Relaxed crystal structures

K2MgH4 (I4/mmm), relaxed in HSE06+D3:
{"group": "I4/mmm", "cell": {"a": 3.926, "c": 13.181}, "sites": [["K", "4e", 0, 0, 0.3542], ["Mg", "2a", 0, 0, 0], ["H", "4c", 0, 0.5, 0], ["H", "4e", 0, 0, 0.1501]]}

KH (Fm-3m), relaxed in HSE06+D3:
{"group": "Fm-3m", "cell": {"a": 5.51}, "sites": [["K", "4a", 0, 0, 0], ["H", "4b", 0.5, 0.5, 0.5]]}

KH (Pm-3m), relaxed in HSE06+D3:
{"group": "Pm-3m", "cell": {"a": 3.276}, "sites": [["K", "1a", 0, 0, 0], ["H", "1b", 0.5, 0.5, 0.5]]}

K3NaH4 (Pm-3m), relaxed in HSE06+D3:
{"group": "Pm-3m", "cell": {"a": 5.36}, "sites": [["Na", "1a", 0, 0, 0], ["K", "3c", 0, 0.5, 0.5], ["H", "1b", 0.5, 0.5, 0.5], ["H", "3d", 0.5, 0, 0]]}

KMgH3 (Pm-3m), relaxed in HSE06+D3:
{"group": "Pm-3m", "cell": {"a": 3.911}, "sites": [["Mg", "1a", 0, 0, 0], ["K", "1b", 0.5, 0.5, 0.5], ["H", "3d", 0.5, 0, 0]]}

KNaH2 (I41/amd), relaxed in HSE06+D3:
{"group": "I4_1/amd", "origin": 1, "cell": {"a": 5.196, "c": 10.021}, "sites": [["Na", "4a", 0, 0, 0], ["K", "4b", 0, 0, 0.5], ["H", "8e", 0, 0, 0.2286]]}

K4H3Cl (Pm-3m), relaxed in HSE06+D3:
{"group": "Pm-3m", "cell": {"a": 5.832}, "sites": [["K", "1a", 0, 0, 0], ["K", "3c", 0, 0.5, 0.5], ["Cl", "1b", 0.5, 0.5, 0.5], ["H", "3d", 0.5, 0, 0]]}

KNa3H4 (Pm-3m), relaxed in HSE06+D3:
{"group": "Pm-3m", "cell": {"a": 4.942}, "sites": [["K", "1a", 0, 0, 0], ["Na", "3c", 0, 0.5, 0.5], ["H", "1b", 0.5, 0.5, 0.5], ["H", "3d", 0.5, 0, 0]]}

KCaH3 (Pm-3m), relaxed in HSE06+D3:
{"group": "Pm-3m", "cell": {"a": 4.382}, "sites": [["Ca", "1a", 0, 0, 0], ["K", "1b", 0.5, 0.5, 0.5], ["H", "3d", 0.5, 0, 0]]}

K2ZnH4 (F-43m), relaxed in r2SCAN+rVV10:
{"group": "F-43m", "cell": {"a": 7.513}, "sites": [["Zn", "4a", 0, 0, 0], ["K", "4b", 0.5, 0.5, 0.5], ["K", "4d", 0.75, 0.75, 0.75], ["H", "16e", 0.1241, 0.1241, 0.1241]]}

K2NaAlH6 (Fm-3m), relaxed in HSE06+D3:
{"group": "Fm-3m", "cell": {"a": 7.872}, "sites": [["Al", "4a", 0, 0, 0], ["Na", "4b", 0.5, 0.5, 0.5], ["K", "8c", 0.25, 0.25, 0.25], ["H", "24e", 0.2218, 0, 0]]}
